Relaxed structures: P42/mnm CoGa3(001) on F-43m CdS(110)

2 cells of CoGa3(001) on 3 of CdS(110), with [100] along [001]; the film is strained by +0.9% and −4.9% in the plane and +2.8% along its normal. The learned potential PET-MAD placed the film on the substrate, for up to three pairs of terminations. DFT then relaxed up to 6 Å on each side of the interface, with the rest of the substrate held and the rest of the film rigid, and the same atoms of each slab alone.

The strained slab of P42/mnm CoGa3(001) alone (16 Co and 48 Ga atoms), relaxed in r2SCAN+rVV10:
64
Lattice="0 5.862 0 -12.4352 0 0 0 0 25.6" pbc="T T F"
Ga -12.262 5.097 6.949
Ga -6.047 5.096 6.947
Ga -9.16 2.159 7.037
Ga -2.942 2.159 7.037
Co -6.954 1.342 7.435
Co -0.735 1.342 7.435
Co -11.362 2.986 7.436
Co -5.144 2.987 7.435
Ga -5.029 1.149 8.802
Ga -11.247 1.151 8.805
Ga -7.075 3.183 8.794
Ga -0.859 3.184 8.793
Ga -8.186 0.114 8.894
Ga -1.967 0.115 8.895
Ga -10.127 4.213 8.893
Ga -3.911 4.215 8.892
Ga -9.156 2.163 10.437
Ga -2.94 2.164 10.436
Ga -12.264 5.088 10.512
Ga -6.048 5.091 10.511
Co -10.132 0.116 10.578
Co -3.915 0.117 10.577
Co -8.184 4.211 10.575
Co -1.966 4.212 10.575
Ga -8.18 0.169 12.115
Ga -1.962 0.17 12.114
Ga -10.135 4.158 12.114
Ga -3.918 4.159 12.113
Ga -11.283 1.258 12.267
Ga -5.065 1.258 12.268
Ga -7.033 3.069 12.266
Ga -0.816 3.069 12.266
Co -7.028 1.273 13.836
Co -0.81 1.273 13.836
Ga -9.158 2.169 13.836
Ga -2.94 2.169 13.836
Co -11.288 3.056 13.836
Co -5.07 3.056 13.836
Ga -12.267 5.094 13.836
Ga -6.05 5.094 13.836
Ga -11.343 1.218 15.419
Ga -5.125 1.218 15.419
Ga -6.976 3.111 15.415
Ga -0.758 3.111 15.415
Ga -8.123 0.099 15.551
Ga -1.905 0.099 15.551
Ga -10.193 4.223 15.551
Ga -3.975 4.223 15.551
Ga -9.157 2.161 16.901
Ga -2.939 2.161 16.901
Co -10.163 0.102 17.114
Co -3.946 0.102 17.114
Co -8.153 4.22 17.117
Co -1.936 4.22 17.117
Ga -12.267 5.092 17.461
Ga -6.049 5.092 17.461
Ga -8.254 0.291 18.649
Ga -2.036 0.291 18.649
Ga -11.144 1.674 18.584
Ga -4.927 1.674 18.584
Ga -7.15 2.647 18.558
Ga -0.932 2.647 18.558
Ga -10.061 4.035 18.646
Ga -3.844 4.035 18.646

The interface (33 Cd, 16 Co, 48 Ga and 33 S atoms), relaxed in r2SCAN+rVV10:
130
Lattice="0 5.862 0 -12.4352 0 0 0 0 48" pbc="T T F"
S -10.355 1.59 6.577
S -6.21 1.59 6.577
S -2.065 1.59 6.577
Cd -12.429 0.443 7.226
Cd -8.283 0.443 7.226
Cd -4.138 0.443 7.226
Cd -10.358 2.965 8.674
Cd -6.213 2.965 8.674
Cd -2.067 2.965 8.674
S -12.43 4.418 8.843
S -8.285 4.418 8.843
S -4.14 4.418 8.843
S -10.359 1.511 10.815
S -6.214 1.511 10.815
S -2.069 1.511 10.815
Cd -12.432 0.048 10.909
Cd -8.287 0.048 10.909
Cd -4.142 0.048 10.909
Cd -10.363 2.931 12.919
Cd -6.218 2.931 12.919
Cd -2.072 2.931 12.919
S -8.29 4.396 12.919
S -4.145 4.396 12.919
S 0 4.396 12.919
Cd -8.29 0 14.992
Cd -4.145 0 14.992
Cd 0 0 14.992
S -10.363 1.466 14.992
S -6.218 1.466 14.992
S -2.072 1.466 14.992
Cd -10.363 2.931 17.064
Cd -6.218 2.931 17.064
Cd -2.072 2.931 17.064
S -8.29 4.396 17.064
S -4.145 4.396 17.064
S 0 4.396 17.064
Cd -8.29 0 19.137
Cd -4.145 0 19.137
Cd 0 0 19.137
S -10.363 1.466 19.137
S -6.218 1.466 19.137
S -2.072 1.466 19.137
Cd -10.363 2.931 21.209
Cd -6.218 2.931 21.209
Cd -2.072 2.931 21.209
S -8.29 4.396 21.209
S -4.145 4.396 21.209
S 0 4.396 21.209
S -10.39 1.446 23.21
S -6.199 1.373 23.193
S -2.056 1.473 23.308
Cd -12.43 5.819 23.332
Cd -4.092 5.846 23.268
Cd -8.334 5.857 23.315
Cd -6.222 2.912 25.142
Cd -10.41 2.905 25.31
Cd -2.052 3.02 25.309
S -8.286 4.305 25.321
S -4.176 4.417 25.378
S -0.008 4.429 25.469
S -10.229 0.877 26.788
S -6.525 1.441 27.195
Cd -4.268 0.248 27.29
S -2.05 1.574 27.433
Cd -7.604 4.933 27.691
Cd -0.211 5.676 27.821
Ga -10.108 1.848 28.754
Ga -4.729 4.124 29.016
Ga -10.854 4.146 29.087
Ga -3.286 2.141 29.4
Ga -6.149 2.089 29.466
Ga -2.522 5.165 29.916
Ga -12.372 2.194 30.047
Ga -8.797 5.339 30.102
Co -4.654 0.274 30.193
Co -6.73 4.357 30.217
Co -10.957 0.331 30.349
Co -0.415 4.411 30.323
Ga -6.68 0.462 31.553
Ga -0.562 0.333 31.781
Ga -7.849 3.175 31.816
Ga -1.742 3.192 31.819
Ga -4.798 4.326 31.751
Ga -3.612 1.384 31.948
Ga -10.978 4.365 31.872
Ga -9.831 1.387 32.014
Ga -11.96 2.335 33.416
Ga -5.716 2.32 33.406
Ga -8.731 5.218 33.395
Ga -2.61 5.253 33.398
Co -7.819 1.425 33.462
Co -1.652 1.442 33.548
Co -9.798 3.215 33.525
Co -3.613 3.237 33.497
Ga -9.786 1.435 35.078
Ga -3.569 1.435 35.078
Ga -7.871 3.22 35.081
Ga -1.654 3.22 35.081
Ga -6.683 0.291 35.169
Ga -0.466 0.291 35.169
Ga -10.976 4.365 35.162
Ga -4.758 4.365 35.162
Co -10.958 0.292 36.736
Co -4.74 0.292 36.736
Co -6.697 4.367 36.732
Co -0.479 4.367 36.732
Ga -11.952 2.325 36.802
Ga -5.735 2.325 36.802
Ga -8.842 5.238 36.812
Ga -2.625 5.238 36.812
Ga -6.72 0.327 38.289
Ga -0.502 0.327 38.289
Ga -11.01 4.363 38.363
Ga -4.792 4.363 38.363
Ga -9.814 1.414 38.48
Ga -3.596 1.414 38.48
Ga -7.792 3.313 38.55
Ga -1.574 3.313 38.55
Co -9.777 3.221 39.921
Co -3.559 3.221 39.921
Co -7.807 1.394 40.021
Co -1.59 1.394 40.021
Ga -11.856 2.343 40.387
Ga -5.639 2.343 40.387
Ga -9.334 5.444 40.37
Ga -3.116 5.444 40.37
Ga -6.721 5.461 41.065
Ga -0.503 5.461 41.065
Ga -7.963 3.275 41.433
Ga -1.746 3.275 41.433

The strained slab of P42/mnm CoGa3(001) alone (16 Co and 48 Ga atoms), relaxed in r2SCAN+rVV10:
64
Lattice="0 5.862 0 -12.4352 0 0 0 0 25.92" pbc="T T F"
Ga -11.112 4.338 6.682
Ga -4.883 4.335 6.691
Ga -3.583 2.141 7.059
Ga -9.827 2.152 7.071
Ga -12.414 2.158 7.686
Ga -6.171 2.168 7.693
Ga -8.754 5.277 7.712
Ga -2.531 5.292 7.714
Co -10.914 0.351 8.069
Co -4.692 0.353 8.072
Co -6.69 4.368 8.177
Co -0.476 4.364 8.176
Ga -10.908 4.302 9.54
Ga -4.693 4.309 9.548
Ga -6.731 0.342 9.555
Ga -0.509 0.336 9.559
Ga -7.923 3.207 9.704
Ga -1.705 3.208 9.709
Ga -9.836 1.384 9.826
Ga -3.618 1.384 9.829
Ga -11.956 2.368 11.236
Ga -5.739 2.367 11.237
Ga -8.819 5.251 11.244
Ga -2.602 5.252 11.246
Co -7.84 1.433 11.347
Co -1.621 1.432 11.347
Co -9.813 3.226 11.365
Co -3.595 3.226 11.365
Ga -9.789 1.441 12.921
Ga -3.571 1.441 12.921
Ga -7.874 3.225 12.924
Ga -1.656 3.225 12.924
Ga -6.686 0.297 13.012
Ga -0.468 0.297 13.012
Ga -10.978 4.37 13.005
Ga -4.761 4.37 13.005
Co -10.96 0.297 14.578
Co -4.742 0.297 14.578
Ga -11.955 2.331 14.645
Ga -5.737 2.331 14.645
Co -6.699 4.373 14.575
Co -0.482 4.373 14.575
Ga -8.845 5.244 14.655
Ga -2.627 5.244 14.655
Ga -6.722 0.332 16.132
Ga -0.505 0.332 16.132
Ga -11.012 4.368 16.205
Ga -4.795 4.368 16.205
Ga -9.816 1.419 16.323
Ga -3.599 1.419 16.323
Ga -7.794 3.318 16.393
Ga -1.577 3.318 16.393
Co -9.779 3.227 17.764
Co -3.561 3.227 17.764
Co -7.81 1.399 17.863
Co -1.592 1.399 17.863
Ga -11.859 2.348 18.23
Ga -5.641 2.348 18.23
Ga -9.336 5.45 18.213
Ga -3.119 5.45 18.213
Ga -6.723 5.467 18.908
Ga -0.505 5.467 18.908
Ga -7.966 3.28 19.276
Ga -1.748 3.28 19.276

The interface (33 Cd, 16 Co, 48 Ga and 33 S atoms), relaxed in r2SCAN+rVV10:
130
Lattice="0 5.862 0 -12.4352 0 0 0 0 48" pbc="T T F"
S -10.355 1.59 6.571
S -6.21 1.59 6.571
S -2.065 1.59 6.571
Cd -12.429 0.443 7.219
Cd -8.283 0.443 7.219
Cd -4.138 0.443 7.219
Cd -10.358 2.965 8.668
Cd -6.213 2.965 8.668
Cd -2.067 2.965 8.668
S -12.43 4.418 8.837
S -8.285 4.418 8.837
S -4.14 4.418 8.837
S -10.359 1.511 10.808
S -6.214 1.511 10.808
S -2.069 1.511 10.808
Cd -12.432 0.048 10.902
Cd -8.287 0.048 10.902
Cd -4.142 0.048 10.902
Cd -10.363 2.931 12.912
Cd -6.218 2.931 12.912
Cd -2.072 2.931 12.912
S -8.29 4.396 12.912
S -4.145 4.396 12.912
S 0 4.396 12.912
Cd -8.29 0 14.985
Cd -4.145 0 14.985
Cd 0 0 14.985
S -10.363 1.466 14.985
S -6.218 1.466 14.985
S -2.072 1.466 14.985
Cd -10.363 2.931 17.058
Cd -6.218 2.931 17.058
Cd -2.072 2.931 17.058
S -8.29 4.396 17.058
S -4.145 4.396 17.058
S 0 4.396 17.058
Cd -8.29 0 19.13
Cd -4.145 0 19.13
Cd 0 0 19.13
S -10.363 1.466 19.13
S -6.218 1.466 19.13
S -2.072 1.466 19.13
Cd -10.363 2.931 21.203
Cd -6.218 2.931 21.203
Cd -2.072 2.931 21.203
S -8.29 4.396 21.203
S -4.145 4.396 21.203
S 0 4.396 21.203
Cd -12.401 0.063 23.218
Cd -4.146 0.063 23.212
Cd -8.321 0.013 23.265
S -10.344 1.513 23.315
S -6.238 1.488 23.28
S -2.07 1.484 23.273
S -12.396 4.254 25.122
Cd -6.223 3.106 25.226
Cd -2.161 3.014 25.304
S -4.154 4.564 25.342
S -8.36 4.428 25.357
Cd -10.329 2.822 25.527
Cd -0.115 5.598 27.17
S -10.302 1.081 27.418
S -1.915 1.566 27.351
S -6.327 1.837 27.393
Cd -7.955 5.683 27.512
Cd -4.093 5.839 27.563
Ga -7.232 2.627 29.425
Ga -1.582 2.489 29.553
Ga -3.579 4.038 29.627
Ga -6.256 5.167 29.622
Ga -10.757 1.229 29.724
Ga -0.264 5.087 29.673
Ga -4.429 1.347 30.002
Ga -9.438 3.563 30.058
Ga -8.578 0.298 30.94
Ga -11.79 3.17 31.028
Ga -2.4 0.165 31.16
Co -0.323 1.105 31.218
Co -6.48 1.137 31.29
Ga -5.571 3.252 31.337
Co -10.68 5.224 31.267
Co -4.545 5.265 31.527
Ga -10.726 1.172 32.795
Ga -0.242 5.135 32.753
Ga -6.582 5.244 32.877
Ga -4.547 1.191 32.958
Ga -7.686 2.233 32.989
Ga -1.406 2.24 32.976
Ga -9.567 4.082 32.98
Ga -3.35 4.09 33.066
Ga -8.645 0.23 34.547
Ga -2.353 0.258 34.548
Ga -11.716 3.175 34.535
Ga -5.519 3.195 34.538
Co -1.379 4.073 34.531
Co -9.625 2.265 34.584
Co -3.373 2.29 34.628
Co -7.655 4.059 34.597
Ga -7.666 2.282 36.169
Ga -1.448 2.282 36.169
Ga -9.583 4.067 36.169
Ga -3.366 4.067 36.169
Ga -10.775 1.135 36.252
Ga -4.557 1.135 36.252
Ga -6.473 5.214 36.253
Ga -0.255 5.214 36.253
Co -6.485 1.127 37.828
Co -0.267 1.127 37.828
Co -10.763 5.223 37.83
Co -4.545 5.223 37.83
Ga -8.619 0.231 37.884
Ga -2.402 0.231 37.884
Ga -11.731 3.174 37.906
Ga -5.514 3.174 37.906
Ga -10.755 1.144 39.471
Ga -4.537 1.144 39.471
Ga -6.482 5.207 39.482
Ga -0.264 5.207 39.482
Ga -7.613 2.176 39.587
Ga -1.395 2.176 39.587
Ga -9.649 4.183 39.603
Ga -3.432 4.183 39.603
Co -9.544 2.347 40.985
Co -3.326 2.347 40.985
Co -7.71 4.002 40.979
Co -1.492 4.002 40.979
Ga -11.741 3.168 41.354
Ga -5.523 3.168 41.354
Ga -8.621 0.247 41.454
Ga -2.403 0.247 41.454

The strained slab of P42/mnm CoGa3(001) alone (16 Co and 48 Ga atoms), relaxed in r2SCAN+rVV10:
64
Lattice="0 5.862 0 -12.4352 0 0 0 0 25.6" pbc="T T F"
Ga -10.895 1.345 6.963
Ga -4.678 1.345 6.963
Ga -6.313 5.109 6.959
Ga -0.096 5.109 6.959
Ga -7.462 2.858 7.068
Ga -1.244 2.858 7.068
Ga -9.746 3.595 7.074
Ga -3.529 3.595 7.074
Ga -8.606 0.294 8.085
Ga -2.388 0.294 8.085
Co -6.553 1.176 8.473
Co -0.336 1.176 8.473
Co -10.66 5.277 8.476
Co -4.442 5.277 8.476
Ga -11.716 3.227 8.742
Ga -5.498 3.227 8.742
Ga -10.662 1.161 10.014
Ga -4.444 1.161 10.014
Ga -6.549 5.294 10.015
Ga -0.332 5.294 10.015
Ga -7.712 2.27 10.177
Ga -1.494 2.27 10.177
Ga -9.501 4.184 10.179
Ga -3.283 4.184 10.179
Ga -11.715 3.227 11.707
Ga -5.498 3.227 11.707
Ga -8.606 0.296 11.798
Ga -2.389 0.296 11.798
Co -9.595 2.333 11.767
Co -3.377 2.333 11.767
Co -7.617 4.12 11.765
Co -1.399 4.12 11.765
Ga -10.757 1.187 13.441
Ga -4.539 1.187 13.441
Ga -7.648 2.334 13.358
Ga -1.431 2.334 13.358
Ga -9.566 4.119 13.358
Ga -3.348 4.119 13.358
Ga -6.455 5.266 13.442
Ga -0.238 5.266 13.442
Co -6.467 1.179 15.017
Co -0.249 1.179 15.017
Co -10.745 5.275 15.019
Co -4.527 5.275 15.019
Ga -8.601 0.284 15.072
Ga -2.384 0.284 15.072
Ga -11.713 3.227 15.095
Ga -5.496 3.227 15.095
Ga -10.737 1.196 16.66
Ga -4.519 1.196 16.66
Ga -6.464 5.26 16.671
Ga -0.247 5.26 16.671
Ga -7.595 2.229 16.775
Ga -1.377 2.229 16.775
Ga -9.632 4.235 16.792
Ga -3.414 4.235 16.792
Co -9.526 2.399 18.174
Co -3.308 2.399 18.174
Co -7.692 4.054 18.168
Co -1.474 4.054 18.168
Ga -11.723 3.221 18.543
Ga -5.505 3.221 18.543
Ga -8.603 0.299 18.643
Ga -2.385 0.299 18.643
